Relaxed structures from a DFT study of these cases:
- an O vacancy with added Cl near the interface of amorphous Al2O3 on bixbyite In2O3(001)
- an O vacancy near the interface of amorphous Al2O3 on bixbyite In2O3(001)

They can include metastable forms and reference structures, such as a clean host or a free molecule. Learned potentials proposed many of the starting structures, and made any amorphous part.

A periodic cell (Al44ClIn48O137, net moment 1 μB), relaxed in r2SCAN:
230
Lattice="10.1571 0 0 0 10.1571 0 0 0 26.5713" pbc="T T T"
O 6.501 4.059 0.099
O 1.996 4.509 0.285
O 3.906 9.495 0.334
In 2.704 7.797 0.957
In 7.897 2.72 1.108
In 0.112 4.97 1.104
In 7.629 7.777 1.145
In 0.234 9.861 1.062
In 5.316 0.593 1.24
In 2.725 2.783 1.257
In 5.385 5.453 1.279
O 9.333 1.267 2.074
O 1.228 6.459 2.126
O 6.329 9.116 2.12
O 4.224 4.045 2.22
O 4.031 6.809 2.328
O 1.741 9.191 2.393
O 3.687 1.344 2.537
O 8.75 4.154 2.47
O 6.825 6.364 2.522
O 9.098 8.684 2.455
O 6.525 1.765 2.608
O 1.38 3.656 2.677
In 7.841 0.141 3.316
In 2.679 5.263 3.314
In 0.494 7.775 3.642
In 9.987 2.689 3.68
In 5.534 7.782 3.668
In 4.936 2.688 3.762
In 2.678 0.166 3.987
In 7.805 5.24 4.06
O 4.01 8.738 4.748
O 1.36 1.711 4.813
O 6.456 3.696 4.816
O 9.117 6.826 4.788
O 6.802 9.209 4.843
O 8.752 1.283 4.854
O 3.669 4.15 4.895
O 1.738 6.367 4.87
O 9.216 4.042 5.249
O 6.325 6.453 5.227
O 1.257 9.12 5.193
O 4.108 1.348 5.266
In 0.16 0.5 6.206
In 2.69 2.715 6.211
In 7.78 2.708 6.218
In 5.226 4.913 6.23
In 0.164 5.599 6.211
In 2.676 7.789 6.205
In 7.763 7.791 6.198
In 5.234 9.977 6.198
O 6.336 1.375 7.171
O 1.27 4.058 7.188
O 4.101 6.449 7.188
O 9.193 9.127 7.17
O 8.734 6.368 7.54
O 3.646 9.214 7.536
O 1.718 1.29 7.565
O 9.113 1.732 7.618
O 6.793 4.132 7.551
O 1.345 6.83 7.644
O 6.417 8.758 7.615
O 4.021 3.671 7.665
In 7.756 0.179 8.377
In 2.684 5.25 8.414
In 0.487 2.713 8.727
In 4.866 7.795 8.728
In 9.952 7.793 8.744
In 5.564 2.708 8.758
In 2.675 0.17 9.082
In 7.763 5.257 9.071
O 9.101 3.668 9.836
O 6.406 6.833 9.833
O 6.792 1.28 9.933
O 4.009 1.73 9.924
O 1.326 8.771 9.89
O 8.713 9.24 9.931
O 1.708 4.133 9.965
O 3.632 6.376 9.964
O 1.23 1.373 10.333
O 6.351 4.075 10.303
O 9.18 6.458 10.321
O 4.096 9.142 10.313
In 0.141 4.889 11.249
In 7.71 7.822 11.235
In 5.201 0.513 11.285
In 2.65 2.684 11.304
In 7.763 2.729 11.261
In 5.231 5.608 11.27
In 2.677 7.817 11.275
In 0.115 10.015 11.279
O 4.118 4.016 12.172
O 1.226 6.432 12.311
O 6.264 9.132 12.317
O 9.191 1.414 12.4
O 6.383 1.773 12.605
O 8.758 4.159 12.571
O 6.766 6.441 12.598
O 9.084 8.784 12.623
O 4.012 6.887 12.696
O 1.662 9.184 12.674
O 3.532 1.253 12.823
O 1.368 3.648 12.755
In 7.72 0.16 13.378
In 2.723 5.271 13.353
In 4.789 2.636 13.802
In 0.422 7.755 13.762
In 9.985 2.77 13.917
In 5.468 7.825 13.938
In 7.969 5.489 14.011
In 2.511 0.058 14.287
O 3.872 4.302 14.827
O 8.91 7.113 14.844
Cl 6.867 3.462 14.939
O 1.03 1.417 15.121
O 4.06 8.989 15.084
O 6.991 9.148 15.067
O 5.6 1.192 15.23
O 9.437 4.355 15.188
O 2.04 6.279 15.209
O 8.665 0.923 15.277
O 6.125 6.282 15.275
O 1.085 8.881 15.5
Al 7.984 8.046 15.998
Al 10.119 0.136 16.126
Al 7.084 0.756 16.122
Al 4.6 0.085 16.205
Al 2.98 4.931 16.226
Al 5.895 4.916 16.315
O 3.238 1.11 16.447
O 1.565 3.857 16.424
Al 1.595 7.352 16.624
Al 0.023 4.796 16.68
Al 1.827 2.075 16.786
O 9.095 9.047 16.997
O 4.558 4.156 17.198
O 0.055 6.507 17.197
O 7.364 4.885 17.374
O 7.09 7.552 17.42
O 5.959 10.015 17.356
O 2.8 6.158 17.548
O 0.583 1.024 17.585
O 7.33 1.907 17.558
O 1.409 8.416 18.127
O 9.645 3.854 18.181
Al 7.89 3.413 18.282
Al 9.806 8.096 18.41
O 2.356 2.784 18.498
Al 7.538 6.249 18.487
Al 4.088 3.176 18.606
Al 5.908 8.288 18.579
O 4.218 8.538 18.552
Al 6.517 0.839 18.811
Al 0.728 0.625 19.322
O 4.944 1.754 19.342
Al 0.901 3.528 19.277
Al 2.849 5.825 19.253
Al 2.708 8.709 19.292
O 6.108 6.603 19.429
O 8.863 6.905 19.495
O 6.777 9.409 19.634
O 6.878 3.882 19.665
O 9.691 9.476 19.67
O 2.408 0.222 19.845
O 4.027 4.538 19.763
O 1.434 5.026 19.987
O 7.713 1.421 20.106
O 0.248 2.143 20.165
O 2.501 7.238 20.308
Al 5.968 5.382 20.71
Al 8.207 9.817 20.717
Al 3.948 0.982 20.797
Al 6.55 2.576 20.955
Al 8.599 6.795 21.31
Al 9.279 2.232 21.588
O 3.179 2.478 21.577
Al 3.852 4.255 21.592
O 4.526 6.12 21.58
O 5.574 1.22 21.728
O 7.403 5.628 21.737
Al 1.667 6.198 21.65
O 5.556 3.89 21.796
O 7.866 8.358 21.828
O 3.802 9.472 21.784
O 9.187 0.509 22.048
O 10.086 6.175 22.049
O 7.808 2.938 22.138
Al 4.041 7.678 22.23
O 0.156 3.383 22.484
O 2.399 4.699 22.473
Al 1.831 2.846 22.774
O 1.524 0.967 22.928
O 2.408 7.381 22.852
Al 7.013 4.22 23.132
Al 2.973 10.141 23.199
Al 0.045 0.078 23.422
Al 10.012 4.947 23.417
Al 6.951 8.317 23.402
Al 5.761 1.194 23.48
O 5.23 7.803 23.58
O 0.133 8.572 23.956
O 6.944 10.05 23.989
O 4.141 0.925 24.117
O 6.199 2.74 24.165
O 8.489 4.675 24.195
O 6.18 5.411 24.159
O 1.683 3.208 24.55
O 7.979 7.383 24.453
O 0.916 5.877 24.556
Al 1.78 7.717 24.555
O 2.515 9.366 24.66
O 9.538 1.086 24.779
Al 4.874 6.379 24.88
O 4.122 4.585 25.181
Al 2.357 4.91 25.207
Al 7.522 5.8 25.289
Al 7.969 0.39 25.381
Al 9.473 7.793 25.409
O 3.165 6.81 25.456
Al 0.514 2.296 25.562
Al 5.286 3.292 25.564
Al 3.261 0.496 25.744
O 6.047 6.738 26.29
O 0.91 8.082 26.316
O 8.643 9.177 26.303
O 4.248 2.037 26.421
O 1.634 1.207 26.503
O 6.972 1.208 26.508
O 9.625 3.258 26.546
O 8.827 6.358 26.552

A periodic cell (Al44ClIn48O137, charge +1), relaxed in r2SCAN:
230
Lattice="10.1571 0 0 0 10.1571 0 0 0 26.5713" pbc="T T T"
O 6.492 4.043 0.121
O 1.999 4.514 0.299
O 3.902 9.494 0.348
In 2.705 7.793 0.956
In 7.896 2.713 1.112
In 0.107 4.969 1.099
In 7.622 7.773 1.142
In 0.234 9.855 1.062
In 5.316 0.591 1.242
In 2.723 2.779 1.256
In 5.378 5.446 1.277
O 9.333 1.26 2.086
O 1.222 6.452 2.136
O 6.325 9.11 2.129
O 4.219 4.044 2.231
O 4.027 6.805 2.337
O 1.736 9.185 2.406
O 3.683 1.34 2.547
O 8.75 4.148 2.479
O 6.818 6.359 2.529
O 9.092 8.678 2.465
O 6.522 1.757 2.622
O 1.381 3.645 2.688
In 7.839 0.133 3.315
In 2.673 5.256 3.312
In 0.49 7.77 3.642
In 9.983 2.683 3.68
In 5.532 7.776 3.666
In 4.931 2.682 3.763
In 2.673 0.16 3.988
In 7.8 5.234 4.06
O 1.354 1.704 4.823
O 6.449 3.69 4.823
O 9.114 6.819 4.795
O 4.009 8.73 4.756
O 8.747 1.277 4.861
O 3.663 4.144 4.903
O 1.736 6.36 4.876
O 6.799 9.202 4.85
O 6.321 6.446 5.235
O 1.255 9.113 5.202
O 4.103 1.341 5.275
O 9.209 4.036 5.257
In 0.154 0.494 6.206
In 2.685 2.709 6.212
In 7.775 2.7 6.218
In 5.221 4.904 6.231
In 0.16 5.593 6.21
In 2.672 7.78 6.205
In 7.757 7.784 6.199
In 5.229 9.967 6.198
O 6.333 1.366 7.171
O 1.265 4.051 7.189
O 4.095 6.44 7.19
O 9.187 9.12 7.172
O 8.727 6.362 7.543
O 3.639 9.204 7.539
O 1.712 1.283 7.57
O 9.108 1.724 7.622
O 6.788 4.123 7.554
O 1.338 6.822 7.646
O 6.41 8.751 7.619
O 4.017 3.664 7.669
In 7.75 0.171 8.378
In 2.678 5.242 8.414
In 0.482 2.705 8.729
In 4.858 7.787 8.73
In 9.944 7.785 8.746
In 5.559 2.7 8.759
In 2.667 0.16 9.085
In 7.756 5.248 9.074
O 9.093 3.657 9.835
O 6.398 6.825 9.832
O 6.784 1.273 9.93
O 4.002 1.719 9.918
O 1.32 8.761 9.888
O 8.709 9.23 9.928
O 1.7 4.123 9.959
O 3.624 6.371 9.959
O 1.223 1.36 10.332
O 6.344 4.068 10.3
O 9.174 6.446 10.317
O 4.086 9.135 10.312
In 7.707 7.812 11.238
In 5.19 0.506 11.289
In 2.643 2.674 11.302
In 7.752 2.721 11.265
In 0.13 4.874 11.252
In 5.224 5.6 11.273
In 2.671 7.809 11.279
In 0.111 10.003 11.286
O 4.107 4.007 12.158
O 1.219 6.423 12.3
O 6.262 9.124 12.303
O 9.178 1.402 12.392
O 6.371 1.765 12.599
O 8.742 4.152 12.568
O 6.762 6.431 12.592
O 9.083 8.772 12.617
O 1.347 3.636 12.736
O 4.008 6.873 12.688
O 1.66 9.174 12.672
O 3.524 1.241 12.811
In 2.709 5.257 13.347
In 7.709 0.147 13.381
In 4.775 2.62 13.808
In 0.424 7.741 13.768
In 9.97 2.761 13.919
In 5.466 7.812 13.939
In 7.952 5.476 14.018
In 2.505 0.051 14.296
O 3.819 4.253 14.809
O 8.902 7.104 14.831
Cl 6.85 3.451 14.941
O 1.014 1.411 15.106
O 4.058 8.972 15.068
O 6.984 9.123 15.051
O 5.594 1.171 15.216
O 9.426 4.346 15.182
O 2.033 6.276 15.194
O 8.653 0.912 15.269
O 6.106 6.252 15.261
O 1.079 8.875 15.492
Al 7.988 8.042 15.997
Al 10.113 0.131 16.125
Al 7.077 0.764 16.125
Al 4.598 0.061 16.2
Al 2.971 4.914 16.219
Al 5.912 4.913 16.341
O 3.221 1.083 16.401
O 1.551 3.847 16.417
Al 1.591 7.338 16.623
Al 0.011 4.785 16.681
Al 1.826 2.068 16.779
O 9.092 9.043 16.994
O 4.556 4.15 17.186
O 0.045 6.5 17.186
O 5.962 10.012 17.346
O 7.381 4.878 17.38
O 7.085 7.537 17.409
O 2.793 6.144 17.537
O 0.585 1.017 17.579
O 7.325 1.908 17.555
O 1.409 8.407 18.119
O 9.648 3.844 18.185
Al 7.896 3.402 18.297
Al 9.807 8.097 18.412
O 2.364 2.776 18.484
Al 7.548 6.247 18.49
O 4.217 8.531 18.525
Al 4.094 3.176 18.607
Al 5.908 8.277 18.577
Al 6.513 0.834 18.81
Al 2.85 5.821 19.247
Al 0.732 0.622 19.321
O 4.942 1.748 19.336
Al 0.91 3.521 19.276
Al 2.712 8.704 19.282
O 6.112 6.598 19.426
O 8.868 6.906 19.497
O 6.777 9.403 19.628
O 6.876 3.881 19.669
O 9.693 9.476 19.666
O 2.413 0.215 19.838
O 4.031 4.537 19.76
O 1.44 5.019 19.987
O 7.712 1.421 20.099
O 0.256 2.139 20.167
O 2.506 7.234 20.301
Al 5.973 5.382 20.714
Al 8.208 9.817 20.715
Al 3.949 0.98 20.797
Al 6.554 2.575 20.959
Al 8.605 6.794 21.313
Al 9.288 2.233 21.593
O 3.18 2.476 21.577
Al 3.855 4.253 21.591
O 4.529 6.12 21.579
Al 1.674 6.196 21.648
O 5.576 1.219 21.728
O 7.407 5.628 21.743
O 5.56 3.889 21.801
O 7.869 8.358 21.829
O 3.806 9.471 21.788
O 9.189 0.508 22.048
O 7.814 2.936 22.14
O 10.094 6.175 22.051
Al 4.047 7.676 22.233
O 0.163 3.381 22.492
O 2.404 4.697 22.478
Al 1.837 2.845 22.78
O 1.526 0.967 22.938
O 2.413 7.378 22.853
Al 7.018 4.218 23.134
Al 2.976 10.14 23.203
Al 0.046 0.076 23.423
Al 10.02 4.948 23.418
Al 6.954 8.317 23.402
Al 5.763 1.192 23.481
O 5.234 7.798 23.587
O 0.139 8.572 23.965
O 6.944 10.048 23.994
O 4.143 0.925 24.125
O 6.205 2.735 24.173
O 8.497 4.676 24.199
O 6.184 5.405 24.171
O 7.983 7.387 24.46
O 1.687 3.208 24.561
O 0.919 5.879 24.566
Al 1.786 7.715 24.553
O 2.521 9.362 24.665
O 9.537 1.08 24.786
Al 4.878 6.38 24.884
O 4.125 4.588 25.201
Al 2.359 4.909 25.216
Al 7.533 5.804 25.285
Al 7.968 0.386 25.384
Al 9.479 7.794 25.413
O 3.168 6.812 25.469
Al 0.513 2.291 25.563
Al 5.287 3.287 25.568
Al 3.262 0.491 25.747
O 6.053 6.736 26.301
O 0.91 8.087 26.332
O 8.644 9.174 26.313
O 4.247 2.032 26.431
O 1.631 1.203 26.514
O 6.976 1.196 26.522
O 9.627 3.25 26.558
O 8.829 6.356 26.559

A periodic cell (Al44ClIn48O137, charge +1), relaxed in r2SCAN:
230
Lattice="10.1571 0 0 0 10.1571 0 0 0 26.5713" pbc="T T T"
O 6.495 4.048 0.127
O 2.004 4.532 0.299
O 3.904 9.503 0.342
In 2.705 7.803 0.951
In 7.9 2.72 1.108
In 0.107 4.977 1.094
In 7.625 7.779 1.137
In 0.236 9.867 1.061
In 5.319 0.598 1.236
In 2.724 2.787 1.251
In 5.377 5.452 1.267
O 9.33 1.264 2.082
O 1.219 6.457 2.132
O 6.323 9.113 2.126
O 4.22 4.049 2.229
O 4.024 6.808 2.327
O 1.733 9.185 2.401
O 3.679 1.34 2.541
O 8.751 4.152 2.475
O 6.817 6.362 2.524
O 9.09 8.681 2.464
O 6.521 1.758 2.618
O 1.377 3.646 2.682
In 7.83 0.13 3.312
In 2.67 5.256 3.305
In 0.48 7.764 3.639
In 9.98 2.681 3.676
In 5.527 7.772 3.66
In 4.923 2.676 3.757
In 2.67 0.152 3.982
In 7.789 5.225 4.054
O 1.343 1.688 4.812
O 6.441 3.679 4.82
O 9.104 6.809 4.797
O 3.998 8.715 4.751
O 8.74 1.267 4.853
O 3.653 4.133 4.895
O 1.725 6.348 4.872
O 6.79 9.191 4.852
O 6.308 6.433 5.228
O 1.245 9.099 5.196
O 4.096 1.326 5.269
O 9.192 4.024 5.254
In 0.137 0.471 6.194
In 2.674 2.691 6.199
In 7.76 2.681 6.213
In 5.209 4.889 6.223
In 0.144 5.579 6.207
In 2.657 7.764 6.202
In 7.741 7.766 6.199
In 5.213 9.946 6.2
O 6.322 1.34 7.165
O 1.251 4.029 7.166
O 4.086 6.424 7.187
O 9.171 9.096 7.175
O 3.623 9.18 7.533
O 1.697 1.255 7.553
O 9.088 1.693 7.609
O 6.769 4.103 7.553
O 8.702 6.339 7.553
O 1.313 6.803 7.644
O 6.391 8.716 7.63
O 4.005 3.644 7.654
In 7.736 0.139 8.379
In 2.668 5.224 8.392
In 0.466 2.67 8.702
In 5.54 2.677 8.749
In 4.839 7.761 8.745
In 9.907 7.755 8.758
In 2.629 0.12 9.074
In 7.725 5.225 9.082
O 9.074 3.621 9.806
O 6.759 1.246 9.913
O 3.983 1.679 9.884
O 1.694 4.083 9.91
O 6.369 6.798 9.896
O 1.285 8.719 9.894
O 8.674 9.19 9.945
O 3.603 6.342 9.954
O 1.183 1.317 10.318
O 6.333 4.045 10.309
O 9.121 6.412 10.342
O 4.042 9.104 10.298
In 7.737 2.662 11.236
In 0.137 4.84 11.184
In 5.162 0.469 11.275
In 2.63 2.631 11.257
In 5.202 5.577 11.298
In 2.646 7.777 11.278
In 7.661 7.788 11.298
In 0.075 9.955 11.3
O 4.073 3.989 12.112
O 1.173 6.385 12.292
O 6.215 9.088 12.256
O 9.125 1.335 12.408
O 8.767 4.082 12.514
O 6.348 1.759 12.587
O 1.303 3.587 12.645
O 3.963 6.823 12.686
O 9.068 8.712 12.658
O 1.649 9.155 12.674
O 3.511 1.214 12.76
O 6.707 6.387 12.777
In 2.647 5.193 13.324
In 7.613 0.085 13.399
In 4.742 2.624 13.755
In 0.468 7.727 13.808
In 9.979 2.712 13.866
In 8.187 5.457 13.913
In 5.328 7.681 14.081
In 2.483 0.09 14.28
O 3.519 3.982 14.746
Cl 6.721 3.742 14.902
O 8.923 7.068 14.908
O 6.901 8.923 14.932
O 1.004 1.453 15.106
O 1.995 6.354 15.145
O 4.04 9.071 15.054
O 5.667 1.246 15.162
O 9.493 4.305 15.175
O 8.608 0.87 15.283
O 1.071 8.93 15.497
O 4.96 6.176 15.623
Al 8.032 8.136 15.987
Al 10.131 0.176 16.143
Al 3.16 5.057 16.14
Al 4.64 0.146 16.156
Al 7.087 1.03 16.165
O 3.261 1.165 16.379
O 1.64 3.971 16.514
Al 5.823 5.01 16.522
Al 1.631 7.381 16.628
Al 0.096 4.842 16.662
Al 1.87 2.167 16.761
O 9.109 9.086 17.02
O 4.536 4.053 17.196
O 0.08 6.555 17.204
O 7.046 7.538 17.307
O 6.037 10.124 17.28
O 7.381 4.963 17.378
O 2.825 6.221 17.525
O 0.61 1.087 17.564
O 7.332 2.049 17.589
O 1.451 8.476 18.106
O 9.659 3.929 18.177
Al 7.926 3.516 18.322
Al 9.865 8.154 18.42
O 2.348 2.751 18.536
Al 7.596 6.339 18.465
Al 5.924 8.306 18.539
O 4.261 8.662 18.514
Al 4.062 3.16 18.63
Al 6.535 0.876 18.808
Al 2.857 5.849 19.217
Al 0.776 0.695 19.309
O 4.963 1.765 19.349
Al 0.913 3.571 19.26
Al 2.748 8.754 19.275
O 6.139 6.639 19.389
O 8.889 6.984 19.49
O 6.841 9.42 19.559
O 6.897 3.942 19.686
O 4.033 4.56 19.746
O 9.741 9.537 19.662
O 2.435 0.253 19.857
O 1.449 5.066 19.977
O 7.713 1.447 20.1
O 0.246 2.197 20.158
O 2.542 7.27 20.277
Al 6.004 5.419 20.696
Al 8.24 9.857 20.695
Al 3.97 1.003 20.806
Al 6.567 2.606 20.96
Al 8.623 6.844 21.312
Al 9.31 2.271 21.601
O 3.206 2.506 21.58
Al 3.876 4.289 21.577
Al 1.694 6.225 21.625
O 4.559 6.156 21.555
O 5.597 1.246 21.733
O 7.425 5.68 21.735
O 5.579 3.925 21.796
O 7.88 8.406 21.816
O 3.831 9.497 21.789
O 9.207 0.545 22.043
O 10.112 6.211 22.038
O 7.832 2.975 22.134
Al 4.065 7.702 22.224
O 0.185 3.415 22.499
O 2.426 4.731 22.466
Al 1.862 2.877 22.779
O 2.428 7.403 22.836
O 1.544 0.995 22.934
Al 7.027 4.248 23.129
Al 2.99 0.005 23.199
Al 0.061 0.102 23.415
Al 10.033 4.985 23.407
Al 6.965 8.348 23.391
Al 5.776 1.215 23.484
O 5.247 7.822 23.583
O 0.15 8.595 23.956
O 6.957 10.072 23.991
O 4.156 0.943 24.125
O 6.216 2.761 24.17
O 8.509 4.71 24.187
O 6.194 5.431 24.164
O 7.995 7.417 24.448
Al 1.797 7.733 24.538
O 1.712 3.229 24.561
O 0.934 5.903 24.557
O 2.53 9.38 24.656
O 9.55 1.1 24.78
Al 4.89 6.404 24.882
O 4.142 4.609 25.216
Al 2.373 4.931 25.218
Al 7.545 5.836 25.271
Al 7.982 0.404 25.38
Al 9.49 7.818 25.407
O 3.178 6.83 25.458
Al 0.527 2.312 25.555
Al 5.295 3.299 25.57
Al 3.268 0.505 25.744
O 6.066 6.753 26.298
O 0.92 8.106 26.324
O 8.654 9.192 26.312
O 4.253 2.043 26.43
O 1.637 1.219 26.509
O 6.979 1.208 26.515
O 8.838 6.376 26.548
O 9.632 3.262 26.55

A periodic cell (Al44ClIn48O137, charge +1), relaxed in HSE06:
230
Lattice="10.1571 0 0 0 10.1571 0 0 0 26.5713" pbc="T T T"
O 9.618 3.251 -0.001
O 6.456 4.012 0.171
O 1.984 4.494 0.293
O 3.896 9.51 0.367
In 2.708 7.807 0.967
In 7.894 2.711 1.123
In 0.111 4.961 1.111
In 0.234 9.865 1.081
In 5.319 0.594 1.249
In 7.637 7.778 1.157
In 2.732 2.786 1.266
In 5.387 5.451 1.294
O 9.332 1.263 2.102
O 1.22 6.448 2.146
O 6.334 9.111 2.133
O 4.212 4.06 2.248
O 4.03 6.811 2.338
O 1.732 9.19 2.416
O 8.753 4.149 2.486
O 6.822 6.367 2.537
O 9.096 8.687 2.479
O 3.686 1.35 2.558
O 6.517 1.749 2.633
O 1.385 3.646 2.695
In 7.839 0.142 3.325
In 2.671 5.26 3.32
In 0.494 7.773 3.647
In 9.989 2.688 3.688
In 5.537 7.786 3.671
In 4.931 2.691 3.768
In 2.678 0.168 3.996
In 7.805 5.24 4.066
O 1.358 1.708 4.832
O 6.452 3.699 4.825
O 9.119 6.822 4.801
O 4.017 8.74 4.76
O 8.754 1.287 4.864
O 3.668 4.149 4.912
O 1.739 6.37 4.879
O 6.801 9.207 4.854
O 6.327 6.453 5.235
O 1.262 9.121 5.204
O 4.106 1.349 5.279
O 9.211 4.046 5.26
In 0.159 0.503 6.209
In 2.691 2.716 6.217
In 7.779 2.709 6.219
In 5.224 4.914 6.231
In 0.163 5.601 6.213
In 2.676 7.789 6.206
In 7.761 7.792 6.201
In 5.234 9.978 6.201
O 6.34 1.375 7.172
O 1.272 4.062 7.191
O 4.098 6.449 7.191
O 9.188 9.131 7.171
O 8.733 6.375 7.544
O 3.644 9.212 7.541
O 1.714 1.295 7.575
O 9.115 1.732 7.619
O 6.791 4.133 7.552
O 1.339 6.83 7.642
O 6.411 8.765 7.616
O 4.023 3.677 7.67
In 7.755 0.184 8.374
In 2.682 5.254 8.411
In 0.484 2.717 8.727
In 4.861 7.799 8.727
In 9.948 7.798 8.742
In 5.566 2.713 8.756
In 2.671 0.172 9.085
In 7.76 5.261 9.071
O 9.098 3.673 9.832
O 6.401 6.837 9.828
O 6.79 1.292 9.921
O 4.008 1.728 9.918
O 1.322 8.776 9.885
O 8.714 9.24 9.92
O 1.699 4.137 9.952
O 3.628 6.389 9.953
O 1.229 1.374 10.33
O 6.35 4.084 10.293
O 9.177 6.459 10.309
O 4.088 9.151 10.308
In 0.136 4.893 11.244
In 7.709 7.826 11.23
In 5.2 0.519 11.279
In 2.651 2.692 11.294
In 7.755 2.739 11.26
In 5.226 5.615 11.264
In 2.675 7.824 11.275
In 0.11 10.021 11.276
O 4.107 4.028 12.151
O 1.224 6.439 12.305
O 6.272 9.142 12.292
O 9.173 1.417 12.394
O 6.373 1.778 12.585
O 8.751 4.17 12.555
O 6.765 6.443 12.58
O 9.081 8.796 12.601
O 1.355 3.657 12.721
O 4.012 6.884 12.676
O 1.656 9.189 12.661
O 3.526 1.266 12.81
In 2.718 5.273 13.347
In 7.707 0.16 13.383
In 0.41 7.766 13.747
In 4.782 2.635 13.795
In 9.989 2.778 13.897
In 5.475 7.817 13.925
In 7.95 5.479 14.008
In 2.504 0.062 14.281
O 3.823 4.257 14.801
O 8.898 7.109 14.807
Cl 6.852 3.462 14.937
O 4.072 8.999 15.025
O 6.979 9.116 15.04
O 1.003 1.406 15.088
O 5.619 1.188 15.202
O 9.426 4.338 15.167
O 2.043 6.263 15.197
O 6.114 6.255 15.25
O 8.648 0.895 15.271
O 1.078 8.866 15.474
Al 7.985 8.037 15.986
Al 10.116 0.121 16.113
Al 7.082 0.769 16.132
Al 4.613 0.079 16.16
Al 2.968 4.908 16.214
Al 5.908 4.922 16.334
O 3.224 1.087 16.351
O 1.55 3.836 16.406
Al 1.576 7.32 16.616
Al 0.01 4.774 16.666
Al 1.829 2.059 16.761
O 9.095 9.033 16.982
O 4.554 4.155 17.18
O 0.033 6.488 17.169
O 5.947 10.026 17.339
O 7.371 4.88 17.381
O 7.084 7.539 17.406
O 2.777 6.132 17.537
O 0.6 1.003 17.565
O 7.327 1.907 17.563
O 1.408 8.394 18.111
O 9.643 3.838 18.169
Al 7.891 3.406 18.295
Al 9.805 8.101 18.405
O 2.366 2.766 18.468
Al 7.556 6.251 18.485
Al 4.091 3.183 18.604
Al 5.912 8.273 18.585
O 4.223 8.508 18.552
Al 6.506 0.84 18.812
Al 2.832 5.815 19.245
Al 0.739 0.62 19.31
O 4.938 1.754 19.34
Al 0.909 3.512 19.256
Al 2.709 8.691 19.279
O 6.133 6.6 19.432
O 8.874 6.911 19.491
O 6.785 9.41 19.617
O 6.883 3.881 19.673
O 9.694 9.482 19.654
O 2.414 0.203 19.835
O 4.024 4.54 19.754
O 1.435 5.002 19.976
O 7.707 1.421 20.111
O 0.251 2.136 20.151
O 2.484 7.225 20.298
Al 5.98 5.39 20.721
Al 8.215 9.822 20.707
Al 3.946 0.984 20.803
Al 6.551 2.582 20.963
Al 8.609 6.798 21.308
Al 9.284 2.233 21.582
O 3.176 2.48 21.577
Al 3.852 4.257 21.579
O 4.527 6.13 21.568
O 5.568 1.232 21.734
O 7.412 5.635 21.747
Al 1.681 6.202 21.654
O 5.559 3.901 21.8
O 7.873 8.364 21.825
O 3.806 9.477 21.8
O 9.202 0.51 22.043
O 10.099 6.181 22.047
O 7.812 2.938 22.145
Al 4.053 7.679 22.244
O 0.16 3.384 22.478
O 2.405 4.699 22.469
Al 1.832 2.851 22.776
O 1.533 0.974 22.95
O 2.422 7.381 22.858
Al 7.027 4.225 23.141
Al 2.984 10.15 23.214
Al 0.051 0.089 23.429
Al 10.036 4.952 23.412
Al 6.959 8.334 23.399
Al 5.762 1.207 23.486
O 5.247 7.793 23.588
O 0.153 8.588 23.978
O 6.945 10.061 23.998
O 4.147 0.933 24.136
O 6.204 2.746 24.184
O 8.509 4.701 24.194
O 6.197 5.407 24.186
O 7.993 7.422 24.464
O 1.669 3.222 24.553
O 0.934 5.888 24.56
Al 1.797 7.72 24.56
O 2.535 9.366 24.673
O 9.537 1.089 24.79
Al 4.885 6.376 24.898
O 4.124 4.593 25.201
Al 2.359 4.911 25.219
Al 7.552 5.845 25.268
Al 7.971 0.392 25.39
Al 9.492 7.819 25.425
O 3.177 6.816 25.484
Al 0.512 2.303 25.571
Al 5.282 3.291 25.58
Al 3.261 0.5 25.758
O 6.066 6.726 26.31
O 0.922 8.101 26.343
O 8.656 9.189 26.33
O 4.242 2.035 26.441
O 1.627 1.215 26.523
O 6.981 1.191 26.536
O 8.836 6.376 26.56
